Relaxed surfaces of HfGe2 (Cmcm)

Miller indices refer to the conventional cell with roughly a = 3.8 Å, b = 14.9 Å, c = 3.8 Å. A slab's termination, or an adsorbate's site, needn't be the most stable one. Unless it was free, the lattice is the bulk crystal's, which may come from another functional.

A (010) slab with Ge2 beyond the crystal's formula (10 Ge and 4 Hf atoms), relaxed in r2SCAN:
14
Lattice="3.7466 0 0 0 3.7878 0 0 0 30.0508" pbc="T T F"
Ge 2.81 1.894 7.431
Ge 0.937 0 7.482
Hf 0.937 1.894 9.819
Ge 2.81 0 10.216
Ge 0.937 0 12.113
Hf 2.81 1.894 12.868
Ge 2.81 0 15.032
Ge 0.937 1.894 15.019
Hf 0.937 0 17.183
Ge 2.81 1.894 17.938
Ge 0.937 1.894 19.835
Hf 2.81 0 20.231
Ge 0.937 0 22.619
Ge 2.81 1.894 22.569

A (010) slab with Ge4 beyond the crystal's formula (20 Ge and 8 Hf atoms), relaxed in r2SCAN:
28
Lattice="3.7466 0 0 0 7.5756 0 0 0 31.8234" pbc="T T F"
Ge 2.81 0.572 7.455
Ge 2.81 3.216 7.455
Ge 0.937 0.016 9.049
Ge 0.937 3.772 9.049
Hf 2.81 5.682 9.944
Hf 2.81 1.894 10.064
Ge 2.81 3.8 12.118
Ge 0.937 5.682 12.125
Ge 2.81 7.563 12.118
Ge 0.937 1.894 12.191
Hf 0.937 3.797 14.315
Hf 0.937 7.566 14.315
Ge 2.81 1.894 15.02
Ge 2.81 5.682 15.013
Ge 0.937 1.894 16.803
Ge 0.937 5.682 16.81
Hf 2.81 3.797 17.509
Hf 2.81 7.566 17.509
Ge 2.81 1.894 19.632
Ge 0.937 3.8 19.705
Ge 2.81 5.682 19.698
Ge 0.937 7.563 19.705
Hf 0.937 1.894 21.76
Hf 0.937 5.682 21.879
Ge 2.81 0.016 22.774
Ge 2.81 3.772 22.774
Ge 0.937 0.572 24.368
Ge 0.937 3.216 24.368

A (010) slab with Ge4 beyond the crystal's formula (8 Ge and 2 Hf atoms), relaxed in r2SCAN:
10
Lattice="3.7466 0 0 0 3.7878 0 0 0 26.8421" pbc="T T F"
Ge 2.81 0 7.839
Ge 0.937 0 9.681
Ge 2.81 1.894 9.672
Hf 0.937 1.894 11.832
Ge 2.81 0 12.529
Ge 0.937 0 14.313
Hf 2.81 1.894 15.01
Ge 2.81 0 17.161
Ge 0.937 1.894 17.17
Ge 0.937 0 19.003
